Relaxed point defects in Tc5W7Zn2Si22 (Cmmm)

Each is one defect in a periodic cell, named by the atoms that it adds and removes. Nearby atoms may have rearranged, and its site needn't be the most stable one. Unless it was free, the lattice is the bulk crystal's, which may come from another functional.

One interstitial H atom (HSi44Tc10W14Zn4), relaxed in r2SCAN with the lattice free:
73
Lattice="-7.7991 -3.19 0 -0.0013 -6.3768 -9.6029 0 0 19.2058" pbc="T T T"
Si -5.185 -6.374 -6.404
Si -2.609 -6.372 -6.429
Si -6.505 -7.974 -4.808
W -3.892 -4.783 -4.805
Si -1.281 -4.785 -4.807
W -7.792 -6.378 -3.188
Si -5.189 -6.378 -3.217
Si -2.607 -6.381 -3.189
Tc -3.891 -4.774 -1.696
Si -6.502 -8.009 -1.606
Si -6.495 -4.761 -1.599
Si -1.299 -4.8 -1.575
Si -5.158 -6.556 -0.007
W -7.773 -6.378 -0.007
Zn -2.593 -6.391 -0.007
H -4.56 -4.827 -0.007
Tc -7.787 -3.188 -0.007
Zn -5.211 -3.077 -0.007
Si -2.631 -3.142 -0.007
Si -6.502 -8.009 1.593
Si -6.495 -4.761 1.586
Si -1.299 -4.8 1.562
Si -1.291 -1.568 1.57
Tc -3.891 -4.774 1.683
Tc -3.885 -1.592 1.675
W -7.792 -6.378 3.175
Si -5.189 -6.378 3.204
Si -2.607 -6.381 3.176
W -7.791 -3.187 3.18
Si -5.175 -3.182 3.176
Si -2.594 -3.184 3.202
Si -6.505 -7.974 4.795
Si -6.504 -4.779 4.796
W -3.892 -4.783 4.792
Si -1.281 -4.785 4.794
W -3.891 -1.594 4.797
Si -1.28 -1.59 4.794
W -7.792 -6.376 6.414
Si -5.185 -6.374 6.391
Si -2.609 -6.372 6.416
W -7.793 -3.192 6.411
Si -5.172 -3.194 6.414
Si -2.594 -3.193 6.388
Tc -3.89 -4.78 7.92
Tc -3.893 -1.594 7.917
Si -6.494 -7.976 8.007
Si -6.486 -4.765 8.024
Si -1.298 -4.801 8.025
Si -1.297 -1.579 8.022
W -7.791 -6.378 9.596
Si -5.115 -6.37 9.596
Zn -2.595 -6.373 9.596
Tc -7.794 -3.191 9.596
Zn -5.189 -3.197 9.596
Si -2.664 -3.197 9.596
Si -6.494 -7.976 11.186
Si -6.486 -4.765 11.168
Si -1.298 -4.801 11.167
Si -1.297 -1.579 11.171
Tc -3.89 -4.78 11.273
Tc -3.893 -1.594 11.276
W -7.792 -6.376 12.779
W -7.793 -3.192 12.782
Si -5.172 -3.194 12.779
Si -2.594 -3.193 12.805
Si -6.504 -4.779 14.397
W -3.891 -1.594 14.396
Si -1.28 -1.59 14.399
W -7.791 -3.187 16.013
Si -5.175 -3.182 16.017
Si -2.594 -3.184 15.991
Tc -3.885 -1.592 17.518
Si -1.291 -1.568 17.623
